Relaxed crystal structures

AgHg2Te2I (Imm2), relaxed in r2SCAN+rVV10:
{"group": "Imm2", "cell": {"a": 4.567, "b": 13.998, "c": 6.53}, "sites": [["Ag", "2a", 0, 0, 0], ["I", "2b", 0, 0.5, 0.7537], ["Hg", "4d", 0, 0.2974, 0.0058], ["Te", "4d", 0, 0.1526, 0.726]]}

HgInTe2Br (Pmn21), relaxed in r2SCAN+rVV10:
{"group": "Pmn2_1", "cell": {"a": 4.421, "b": 12.783, "c": 6.316}, "sites": [["Hg", "2a", 0, 0.1268, 0], ["In", "2a", 0, 0.7375, -0.0062], ["Te", "2a", 0, 0.9244, 0.7595], ["Te", "2a", 0, 0.3037, 0.7567], ["Br", "2a", 0, 0.5989, 0.7078]]}

Hg3In2Te5Br2 (Imm2), relaxed in r2SCAN+rVV10:
{"group": "Imm2", "cell": {"a": 4.472, "b": 30.287, "c": 6.324}, "sites": [["Hg", "2a", 0, 0, 0], ["Hg", "4d", 0, 0.4149, -0.0406], ["In", "4d", 0, 0.1529, -0.0173], ["Te", "2b", 0, 0.5, 0.7625], ["Te", "4d", 0, 0.0754, 0.7378], ["Te", "4d", 0, 0.3352, 0.7495], ["Br", "4d", 0, 0.2117, 0.6998]]}

Hg3In2Te5Br2 (Amm2), relaxed in r2SCAN+rVV10:
{"group": "Amm2", "cell": {"a": 4.476, "b": 29.021, "c": 6.385}, "sites": [["Hg", "2a", 0, 0, 0], ["Hg", "4e", 0.5, 0.0889, 0.4585], ["In", "4d", 0, 0.1578, 0.9818], ["Te", "2b", 0.5, 0, 0.2601], ["Te", "4d", 0, 0.0778, 0.7342], ["Te", "4e", 0.5, 0.1716, 0.2435], ["Br", "4d", 0, 0.2161, 0.6861]]}

Hg3Ga2Te5Br2 (Amm2), relaxed in vdW-DF-cx:
{"group": "Amm2", "cell": {"a": 4.322, "b": 28.791, "c": 6.26}, "sites": [["Hg", "2a", 0, 0, 0], ["Hg", "4e", 0.5, 0.0936, 0.4467], ["Ga", "4d", 0, 0.1574, 0.9607], ["Te", "2b", 0.5, 0, 0.2775], ["Te", "4d", 0, 0.0799, 0.7377], ["Te", "4e", 0.5, 0.1736, 0.2064], ["Br", "4d", 0, 0.2131, 0.6821]]}

Hg3Ga2Te5Cl2 (Amm2), relaxed in vdW-DF-cx:
{"group": "Amm2", "cell": {"a": 4.329, "b": 28.304, "c": 6.204}, "sites": [["Hg", "2a", 0, 0, 0], ["Hg", "4e", 0.5, 0.0958, 0.4446], ["Ga", "4d", 0, 0.1608, 0.9588], ["Te", "2b", 0.5, 0, 0.2787], ["Te", "4d", 0, 0.0815, 0.7368], ["Te", "4e", 0.5, 0.1775, 0.2052], ["Cl", "4d", 0, 0.2129, 0.6917]]}

Hg3Ga2Te5I2 (Amm2), relaxed in r2SCAN+rVV10:
{"group": "Amm2", "cell": {"a": 4.314, "b": 29.899, "c": 6.415}, "sites": [["Hg", "2a", 0, 0, 0], ["Hg", "4e", 0.5, 0.0879, 0.4557], ["Ga", "4d", 0, 0.1501, 0.966], ["Te", "2b", 0.5, 0, 0.2726], ["Te", "4d", 0, 0.0766, 0.7426], ["Te", "4e", 0.5, 0.1629, 0.2072], ["I", "4d", 0, 0.2116, 0.6915]]}

Hg2GeTe3 (Cmc21), relaxed in vdW-DF-cx:
{"group": "Cmc2_1", "cell": {"a": 4.429, "b": 24.546, "c": 6.973}, "sites": [["Hg", "4a", 0, 0.8097, 0.0278], ["Hg", "4a", 0, 0.3771, 0.5], ["Ge", "4a", 0, 0.9955, 0.929], ["Te", "4a", 0, 0.2849, 0.262], ["Te", "4a", 0, 0.8936, 0.752], ["Te", "4a", 0, 0.461, 0.2116]]}

Hg3Ga2Te5Br2 (Amm2), relaxed in r2SCAN+rVV10:
{"group": "Amm2", "cell": {"a": 4.308, "b": 28.905, "c": 6.302}, "sites": [["Hg", "2a", 0, 0, 0], ["Hg", "4e", 0.5, 0.0922, 0.4517], ["Ga", "4d", 0, 0.1564, 0.9647], ["Te", "2b", 0.5, 0, 0.2763], ["Te", "4d", 0, 0.0798, 0.7426], ["Te", "4e", 0.5, 0.1708, 0.2079], ["Br", "4d", 0, 0.2128, 0.6978]]}

Hg3Ga2Te5Br2 (P1), relaxed in r2SCAN+rVV10:
{"group": "P1", "cell": {"a": 7.309, "b": 7.643, "c": 7.452, "alpha": 101.17, "beta": 98.47, "gamma": 98.74}, "sites": [["Ga", "1a", 0, 0, 0], ["Ga", "1a", 0.4424, 0.7375, 0.8726], ["Hg", "1a", 0.5617, 0.2818, 0.1133], ["Hg", "1a", 0.1428, 0.642, 0.2986], ["Hg", "1a", 0.344, 0.1563, 0.5829], ["Te", "1a", 0.2222, 0.262, 0.2523], ["Br", "1a", 0.8165, 0.5423, 0.4082], ["Te", "1a", 0.4576, 0.8277, 0.5513], ["Br", "1a", 0.9704, 0.1131, 0.7215], ["Te", "1a", 0.5927, 0.4446, 0.8206], ["Te", "1a", 0.095, 0.6787, 0.9297], ["Te", "1a", 0.6926, 0.9608, 0.1448]]}

Hg3Ga2Te5Br2 (C2), relaxed in r2SCAN+rVV10:
{"group": "C2", "cell": {"a": 13.709, "b": 6.191, "c": 9.364, "beta": 91.32}, "sites": [["Hg", "2a", 0, 0.08, 0], ["Hg", "4c", 0.1668, 1.0382, 0.4231], ["Ga", "4c", 0.9491, 0.4883, 0.2921], ["Te", "4c", 0.1075, 0.3103, 0.1971], ["Te", "4c", 0.2983, 0.7378, 0.3139], ["Te", "2b", 0, 0.7526, 0.5], ["Br", "4c", 0.883, 0.7335, 0.1098]]}

Hg3Ga2Te5Br2 (C2), relaxed in r2SCAN+rVV10:
{"group": "C2", "cell": {"a": 13.604, "b": 6.298, "c": 9.767, "beta": 104.72}, "sites": [["Hg", "2a", 0, 0, 0], ["Hg", "4c", 0.215, 0.3139, 0.1365], ["Ga", "4c", 0.9508, 0.3907, 0.2972], ["Te", "4c", 0.0896, 0.1069, 0.2744], ["Te", "4c", 0.8772, 0.6198, 0.0672], ["Te", "2b", 0, 0.657, 0.5], ["Br", "4c", 0.3105, 0.6732, 0.3286]]}
